Relaxed structures: I-42m Cu2CdGeTe4(001) on F-43m InP(100)

1 cell of Cu2CdGeTe4(001) on 2 of InP(100), with [100] along [001]; the film is strained by −4.3% and −4.3% in the plane and +5.8% along its normal. The learned potential PET-MAD placed the film on the substrate, for up to three pairs of terminations. DFT then relaxed up to 6 Å on each side of the interface, with the rest of the substrate held and the rest of the film rigid, and the same atoms of each slab alone.

The interface (4 Cd, 8 Cu, 4 Ge, 16 In, 16 P and 16 Te atoms), relaxed in r2SCAN+rVV10:
64
Lattice="4.162 4.162 0 -4.162 4.162 0 0 0 60.48" pbc="T T F"
In -0.001 0.005 7.121
P 0.001 2.387 7.328
P 0.001 5.946 7.326
In -2.08 6.242 8.881
In 2.078 6.242 8.882
P -2.088 4.161 10.369
P 2.088 4.16 10.369
In 0 0 11.832
In 0 4.162 11.832
P 0 2.081 13.304
P 0 6.243 13.304
In -2.081 2.081 14.775
In 2.081 2.081 14.775
P -2.081 4.162 16.247
P 2.081 4.162 16.247
In 0 0 17.719
In 0 4.162 17.719
P 0 2.081 19.19
P 0 6.243 19.19
In -2.081 2.081 20.662
In 2.081 2.081 20.662
P -2.081 4.162 22.133
P 2.081 4.162 22.133
In 0 0 23.605
In 0 4.162 23.605
P -0.021 2.086 25.073
P 0.012 6.237 25.073
In 2.076 2.079 26.505
In 2.077 6.241 26.573
P 2.241 4.121 28.029
P -2.256 4.199 28.028
In -0.008 4.159 29.095
Cu 4.155 4.158 29.194
Te -0.085 1.937 30.954
Te 0.066 6.377 30.955
Ge 2.071 6.23 32.639
Cd -2.091 6.231 32.696
Te -2.091 4.031 34.378
Te 2.067 4.268 34.38
Cu -0.014 4.15 35.805
Cu -0.012 8.307 35.804
Te 0.102 2.066 37.241
Te -0.112 6.229 37.247
Ge -2.088 6.226 38.96
Cd 2.078 6.226 38.96
Te 2.069 4.039 40.675
Te -2.094 4.25 40.676
Cu -0.012 4.145 42.116
Cu 4.148 4.15 42.118
Te -0.112 2.067 43.56
Te 0.102 6.228 43.554
Cd -2.084 6.226 45.273
Ge 2.074 6.226 45.273
Te -2.093 4.039 46.988
Te 2.068 4.25 46.989
Cu -0.014 4.15 48.43
Cu -0.012 8.307 48.429
Te 0.061 2.08 49.86
Te -0.076 6.215 49.865
Ge -2.09 6.22 51.524
Cd 2.074 6.223 51.683
Te 2.385 3.947 53.29
Te -2.381 4.333 53.297
Cu 0.002 4.145 53.363

The strained slab of I-42m Cu2CdGeTe4(001) alone (4 Cd, 8 Cu, 4 Ge and 16 Te atoms), relaxed in r2SCAN+rVV10:
32
Lattice="4.162 4.162 0 -4.162 4.162 0 0 0 35.84" pbc="T T F"
Te -0.19 2.355 6.742
Te 0.174 5.928 6.742
Cu -0.007 8.303 6.665
Cd -2.089 6.218 8.378
Ge 2.074 6.218 8.521
Te -2.107 4.066 10.184
Te 2.083 4.207 10.185
Cu -0.013 4.137 11.612
Cu -0.012 8.294 11.611
Te 0.102 2.053 13.049
Te -0.111 6.217 13.054
Ge -2.088 6.213 14.767
Cd 2.078 6.213 14.767
Te 2.069 4.026 16.482
Te -2.093 4.237 16.483
Cu -0.012 4.132 17.923
Cu -0.013 8.299 17.925
Te -0.111 2.055 19.367
Te 0.102 6.215 19.361
Cd -2.084 6.213 21.08
Ge 2.074 6.213 21.08
Te -2.093 4.026 22.795
Te 2.069 4.237 22.796
Cu -0.013 4.137 24.238
Cu -0.012 8.294 24.236
Te 0.061 2.067 25.667
Te -0.076 6.203 25.672
Ge -2.09 6.208 27.331
Cd 2.075 6.21 27.491
Te 2.385 3.934 29.098
Te -2.381 4.32 29.104
Cu 0.002 4.133 29.17

The interface (4 Cd, 8 Cu, 4 Ge, 16 In, 16 P and 16 Te atoms), relaxed in r2SCAN+rVV10:
64
Lattice="4.162 4.162 0 -4.162 4.162 0 0 0 61.44" pbc="T T F"
P 0.004 6.188 6.848
In -1.606 6.25 8.67
In 1.603 6.253 8.68
P -2.086 4.17 10.082
P 2.081 4.167 10.078
In -0.003 0.025 11.577
In -0.002 4.137 11.573
P 0 2.081 13.041
P 0 6.243 13.041
In -2.081 2.081 14.513
In 2.081 2.081 14.513
P -2.081 4.162 15.984
P 2.081 4.162 15.984
In 0 0 17.456
In 0 4.162 17.456
P 0 2.081 18.927
P 0 6.243 18.927
In -2.081 2.081 20.399
In 2.081 2.081 20.399
P -2.081 4.162 21.87
P 2.081 4.162 21.87
In 0 0 23.342
In 0 4.162 23.342
P 0 2.081 24.813
P 0 6.243 24.813
In -2.059 2.079 26.296
In -2.103 6.218 26.277
P 2.053 4.134 27.736
P -2.076 4.158 27.778
In 0.013 4.532 29.244
In -0.042 8.097 29.198
P 0.052 2.13 30.485
Cu 0.105 6.308 31.095
Te 2.037 2.858 32.07
Te -1.757 2.495 32.207
Cd -1.103 4.897 33.747
Ge 3.076 4.625 34.009
Te 0.917 1.018 35.631
Te 1.019 5.166 35.572
Cu 0.94 7.259 37.048
Cu 0.944 3.095 37.05
Te -1.14 3.211 38.486
Te -1.138 7.159 38.492
Ge -1.142 5.183 40.205
Cd 3.02 5.186 40.205
Te -3.118 5.177 41.921
Te 0.833 5.178 41.92
Cu 0.94 3.097 43.361
Cu 0.944 7.257 43.363
Te -1.138 2.997 44.804
Te 3.022 3.211 44.799
Cd -1.142 5.186 46.518
Ge 3.02 5.183 46.518
Te 0.833 1.016 48.233
Te 1.044 5.177 48.234
Cu 0.944 3.095 49.675
Cu 0.94 7.259 49.674
Te 3.01 3.033 51.11
Te -1.126 3.17 51.105
Ge -1.147 5.181 52.769
Cd 3.018 5.183 52.928
Te -3.035 4.889 54.542
Te 0.741 5.494 54.535
Cu 0.94 3.111 54.608
